Computed properties of NaYCdF6 (P3)

NaYCdF6 was derived from NaLaCdF6 (P3; itself a constructed crystal) by replacing La by Y.

Method
r2SCAN: meta-GGA DFT (our DFT code), gave the structure
HSE06: hybrid DFT (our DFT code), at the r2SCAN geometry
PBEsol: plane-wave DFT (our DFT code), relaxed for itself
DD-RSH-CAM+SOC: dielectric-dependent hybrid DFT (our DFT code), at the r2SCAN geometry

Computing times, on virtual CPUs of a shared AMD EPYC server
Method | k-points | One run
r2SCAN (our DFT code) | 5×5×7 | 32 s on 1 CPU
PBEsol (our DFT code) | 5×5×7 | 23 s on 1 CPU
HSE06 (our DFT code) | 3×3×4 | 41 s on 1 CPU
DD-RSH-CAM+SOC (our DFT code) | 3×3×4 | 3.4 min on 2 CPUs
HSE06+BSE (VASP) | 4×4×5 | not given
One run is the wall time to compute the 9-atom cell from scratch, at fixed geometry with those k-points, plus any analysis of its bands, orbitals and charges, which differs between methods. One run of DD-RSH-CAM+SOC (our DFT code) leaves out the run for its permittivity. The time of a method with +BSE in its name includes its semilocal bands and screening, but not the run whose gap it borrows.

DD-RSH-CAM is a range-separated dielectric-dependent hybrid on PBE, with full exact exchange at short range and a share 1/ε∞ at long range. Its range is here the published mean, and isn't fitted. By the cell's electronic permittivity in r2SCAN, 1/ε∞ is 40.8%.

Structure
{"space_group": "P3 (No. 143)", "abc_angstrom": [5.941, 5.941, 3.527], "angles": [90, 90, 120], "sites": [["F", "3d", 0.091, 0.4008, 0.7935], ["F", "3d", 0.3802, 0.3074, 0.289], ["Na", "1a", 0, 0, 0.9835], ["Cd", "1c", 0.6667, 0.3333, 0.785], ["Y", "1b", 0.3333, 0.6667, 0.296]]}

Na has 6 F at 2.26 to 2.34 Å.

Properties
Property | Method and value
Band gap (eV) | r2SCAN gives 6.06, HSE06 gives 7.47, PBEsol gives 5.11, DD-RSH-CAM+SOC gives 11.27
Formation energy (eV/atom) | r2SCAN gives −3.509, PBEsol gives −3.196
Volume per atom (Å³) | r2SCAN gives 11.98, PBEsol gives 11.95
Mean static permittivity | r2SCAN gives 9.0, PBEsol gives 9.8
Bulk modulus (GPa) | PBEsol gives 92
Harmonic-mean electron mass (m_e) | r2SCAN gives 0.590, PBEsol gives 0.569
Mean electronic permittivity | r2SCAN gives 2.45, PBEsol gives 2.64

In r2SCAN the gap is indirect; the valence edge is mainly F p. Excitons were added by the Bethe-Salpeter equation (HSE06+BSE, in VASP), on PBEsol bands moved rigidly to the gap of HSE06. In tests, such excitons' binding energies lay up to 35% above those of published calculations. The ions are held still. In a polar crystal their screening weakens the real binding, at times severalfold if it is well under 1 eV. The equation's k-mesh and limited bands can put its refractive index 5% off, or 10% near the absorption edge. HSE06's gap is often 1 to 3 eV too narrow in a wide-gap crystal, and about 1 eV in a thin film, which puts the excitons too low by as much, and an index up to 15% too high. In HSE06+BSE, the lowest direct exciton's binding energy is 1.34 eV and the mean refractive index at 589 nm is 1.64. The binding energy counts from the smallest direct gap, and that exciton is dark or weak.

Stability
At 0 K, r2SCAN finds no imaginary vibration at the zone centre.